Relaxed structures from a DFT study of Al substituting for Mo at the (112)[1-10] symmetric tilt grain boundary in C11b MoSi2

They can include metastable forms and reference structures, such as a clean host or a free molecule. Learned potentials proposed many of the starting structures, and made any amorphous part.

A bicrystal and its third vector (AlMo55Si112), relaxed in r2SCAN:
168
Lattice="9.056 0 0 4.528 9.0347 0 0 0 28.2554" pbc="T T T"
Mo 1.13 0.515 0
Mo 5.659 0.515 0
Mo 5.658 5.033 0
Mo 10.186 5.033 0
Si 3.394 4.013 1.13
Si 7.922 4.013 1.13
Si 7.922 8.53 1.13
Si 12.45 8.531 1.13
Si 5.658 2.733 1.343
Si 10.186 2.733 1.343
Si 5.658 7.25 1.343
Si 10.186 7.25 1.343
Mo 3.394 1.691 2.199
Mo 7.922 1.691 2.2
Mo 3.394 6.209 2.199
Mo 7.922 6.209 2.199
Si 1.13 0.557 2.747
Si 5.659 0.557 2.747
Si 5.658 5.074 2.746
Si 10.186 5.074 2.746
Si 3.394 3.953 3.555
Si 7.922 3.953 3.556
Si 7.922 8.471 3.555
Si 12.45 8.471 3.555
Mo 5.658 2.818 4.088
Mo 10.187 2.818 4.088
Mo 5.658 7.335 4.089
Mo 10.186 7.335 4.088
Si 3.394 1.697 4.741
Si 7.922 1.698 4.743
Si 3.394 6.215 4.742
Si 7.922 6.215 4.743
Si 1.13 0.548 5.414
Si 5.659 0.548 5.414
Si 5.659 5.066 5.412
Si 10.186 5.066 5.412
Mo 3.394 3.949 6.085
Mo 7.922 3.949 6.086
Mo 7.922 8.466 6.085
Mo 12.45 8.468 6.086
Si 5.659 2.827 6.703
Si 10.186 2.827 6.703
Si 5.659 7.346 6.704
Si 10.186 7.346 6.704
Si 3.394 1.677 7.394
Si 7.922 1.682 7.402
Si 3.394 6.2 7.39
Si 7.922 6.198 7.397
Mo 1.131 0.558 8.011
Mo 5.658 0.558 8.011
Mo 5.658 5.077 8.006
Mo 10.186 5.077 8.006
Si 3.394 3.961 8.684
Si 7.922 3.964 8.693
Si 7.922 8.477 8.691
Si 12.45 8.48 8.694
Si 5.658 2.809 9.351
Si 10.186 2.809 9.351
Si 5.659 7.328 9.359
Si 10.185 7.328 9.359
Mo 3.394 1.682 10.007
Mo 7.922 1.687 10.007
Mo 3.394 6.202 9.994
Mo 7.922 6.213 10.006
Si 1.128 0.548 10.559
Si 5.66 0.548 10.56
Si 5.669 5.069 10.558
Si 10.176 5.068 10.558
Si 3.394 3.945 11.296
Si 7.922 3.961 11.369
Si 7.922 8.462 11.367
Si 12.45 8.469 11.377
Mo 5.675 2.806 11.869
Mo 10.169 2.806 11.869
Mo 5.66 7.326 11.901
Mo 10.184 7.326 11.901
Si 3.394 1.781 12.734
Si 3.394 6.296 12.707
Si 7.922 1.758 12.778
Si 7.922 6.278 12.775
Si 1.135 0.503 12.995
Si 5.654 0.503 12.995
Si 5.699 5.005 13.013
Si 10.144 5.005 13.013
Al 3.392 3.982 14.128
Mo 7.921 3.951 14.128
Mo 7.922 8.505 14.128
Mo 12.45 8.491 14.128
Si 5.698 5.005 15.243
Si 10.144 5.005 15.243
Si 1.135 0.503 15.261
Si 5.654 0.503 15.261
Si 3.394 1.781 15.521
Si 7.922 1.758 15.477
Si 3.394 6.296 15.549
Si 7.921 6.278 15.48
Mo 5.675 2.806 16.386
Mo 10.169 2.806 16.386
Mo 5.66 7.327 16.354
Mo 10.184 7.326 16.354
Si 7.922 3.961 16.887
Si 7.922 8.462 16.889
Si 12.45 8.469 16.879
Si 3.394 3.945 16.959
Si 1.128 0.548 17.696
Si 5.66 0.548 17.696
Si 5.668 5.069 17.697
Si 10.175 5.069 17.697
Mo 3.394 1.682 18.248
Mo 7.922 1.687 18.249
Mo 7.922 6.213 18.249
Mo 3.394 6.202 18.261
Si 5.658 2.809 18.904
Si 10.186 2.809 18.904
Si 5.659 7.328 18.897
Si 10.185 7.328 18.897
Si 3.394 3.961 19.572
Si 7.922 3.964 19.562
Si 7.922 8.477 19.565
Si 12.45 8.48 19.561
Mo 1.131 0.558 20.245
Mo 5.658 0.558 20.245
Mo 5.658 5.077 20.249
Mo 10.186 5.077 20.249
Si 3.394 1.677 20.861
Si 7.922 1.682 20.854
Si 3.394 6.2 20.865
Si 7.922 6.198 20.859
Si 5.658 2.827 21.553
Si 10.186 2.827 21.553
Si 5.658 7.346 21.551
Si 10.186 7.346 21.551
Mo 3.394 3.949 22.17
Mo 7.922 3.949 22.169
Mo 7.922 8.467 22.17
Mo 12.45 8.468 22.169
Si 1.13 0.548 22.842
Si 5.659 0.548 22.842
Si 5.659 5.066 22.843
Si 10.185 5.066 22.843
Si 3.394 1.697 23.514
Si 7.922 1.698 23.512
Si 3.394 6.215 23.513
Si 7.922 6.215 23.512
Mo 5.658 2.818 24.167
Mo 10.187 2.818 24.167
Mo 5.658 7.335 24.167
Mo 10.186 7.335 24.167
Si 3.394 3.954 24.7
Si 7.922 3.954 24.699
Si 7.922 8.471 24.7
Si 12.45 8.471 24.7
Si 1.13 0.557 25.508
Si 5.658 0.557 25.508
Si 5.658 5.074 25.509
Si 10.186 5.074 25.509
Mo 3.394 1.691 26.056
Mo 7.922 1.691 26.056
Mo 3.394 6.209 26.056
Mo 7.922 6.209 26.056
Si 5.658 2.733 26.913
Si 10.186 2.733 26.913
Si 5.658 7.25 26.912
Si 10.186 7.25 26.912
Si 3.394 4.013 27.125
Si 7.922 4.013 27.125
Si 7.922 8.53 27.125
Si 12.45 8.531 27.125

A bicrystal and its third vector (AlMo27Si56), relaxed in r2SCAN:
84
Lattice="4.528 4.5174 -0.0001 -4.528 4.5174 0.0001 -0.0006 0 28.3315" pbc="T T T"
Mo -3.396 5.036 0.002
Mo 1.133 5.036 0.001
Si -1.131 4.017 1.132
Si 3.397 4.017 1.132
Si 1.133 2.737 1.346
Si 1.133 7.254 1.346
Mo -1.131 1.695 2.201
Mo -1.131 6.212 2.201
Si -3.395 5.078 2.749
Si 1.133 5.078 2.749
Si -1.131 3.957 3.557
Si 3.397 3.958 3.558
Mo 1.133 2.822 4.09
Mo 1.133 7.34 4.09
Si -1.131 1.702 4.744
Si -1.131 6.22 4.744
Si -3.395 5.071 5.416
Si 1.133 5.071 5.416
Mo -1.131 3.955 6.088
Mo 3.397 3.955 6.088
Si 1.133 2.834 6.705
Si 1.133 7.351 6.705
Si -1.131 1.688 7.395
Si -1.131 6.201 7.397
Mo -3.397 5.082 8.012
Mo 1.135 5.082 8.012
Si -1.131 3.968 8.692
Si 3.397 3.969 8.689
Si 1.137 2.816 9.356
Si 1.128 7.333 9.356
Mo -1.132 1.696 10.009
Mo -1.132 6.207 10.008
Si -3.392 5.071 10.576
Si 1.129 5.071 10.576
Si 3.397 3.948 11.302
Si -1.132 3.963 11.386
Mo 1.126 2.815 11.882
Mo 1.138 7.332 11.882
Si -1.132 1.784 12.724
Si -1.132 6.275 12.718
Si -3.345 5.026 13.043
Si 1.079 5.027 13.043
Mo -1.133 3.959 14.167
Al 3.391 3.973 14.167
Si -3.346 5.026 15.291
Si 1.078 5.027 15.292
Si -1.134 1.783 15.61
Si -1.134 6.275 15.616
Mo 1.124 2.815 16.452
Mo 1.136 7.332 16.453
Si -1.134 3.962 16.949
Si 3.394 3.947 17.032
Si -3.395 5.071 17.759
Si 1.127 5.071 17.759
Mo -1.134 1.695 18.326
Mo -1.134 6.206 18.326
Si 1.135 2.816 18.978
Si 1.126 7.333 18.978
Si -1.134 3.968 19.643
Si 3.394 3.969 19.645
Mo -3.4 5.082 20.323
Mo 1.132 5.082 20.323
Si -1.134 1.687 20.939
Si -1.133 6.2 20.937
Si 1.13 2.833 21.629
Si 1.131 7.351 21.629
Mo -1.133 3.954 22.246
Mo 3.395 3.954 22.246
Si -3.397 5.071 22.918
Si 1.131 5.071 22.918
Si -1.133 1.702 23.591
Si -1.133 6.219 23.591
Mo 1.131 2.822 24.244
Mo 1.131 7.339 24.244
Si -1.133 3.957 24.777
Si 3.395 3.957 24.776
Si -3.397 5.078 25.586
Si 1.131 5.078 25.586
Mo -1.133 1.695 26.134
Mo -1.133 6.212 26.134
Si 1.131 2.737 26.989
Si 1.131 7.254 26.989
Si -1.133 4.017 27.203
Si 3.395 4.017 27.202

A bicrystal and its third vector (AlMo13Si28), relaxed in r2SCAN:
42
Lattice="4.528 0 0.0006 0 4.5174 0.0002 0.0038 0.0014 28.5926" pbc="T T T"
Mo 1.13 0.518 0.001
Si 3.394 4.016 1.13
Si 1.129 2.736 1.344
Mo 3.393 1.694 2.2
Si 1.129 0.561 2.748
Si 3.393 3.957 3.556
Mo 1.129 2.822 4.091
Si 3.392 1.702 4.741
Si 1.128 0.554 5.416
Mo 3.391 3.956 6.089
Si 1.127 2.835 6.703
Si 3.391 1.685 7.389
Mo 1.127 0.567 8.013
Si 3.391 3.969 8.69
Si 1.127 2.817 9.356
Mo 3.391 1.691 10.008
Si 1.126 0.554 10.592
Si 3.391 3.954 11.327
Mo 1.127 2.821 11.884
Si 3.394 1.772 12.673
Si 1.137 0.533 13.128
Al 3.409 3.892 14.297
Si 1.145 0.535 15.466
Si 3.405 1.773 15.921
Mo 1.141 2.823 16.71
Si 3.405 3.956 17.266
Si 1.142 0.556 18.002
Mo 3.406 1.693 18.585
Si 1.141 2.819 19.238
Si 3.405 3.971 19.903
Mo 1.141 0.569 20.58
Si 3.405 1.687 21.205
Si 1.141 2.837 21.891
Mo 3.404 3.958 22.505
Si 1.14 0.556 23.178
Si 3.404 1.704 23.853
Mo 1.14 2.824 24.503
Si 3.404 3.959 25.037
Si 1.139 0.563 25.846
Mo 3.403 1.696 26.394
Si 1.139 2.738 27.25
Si 3.403 4.019 27.463
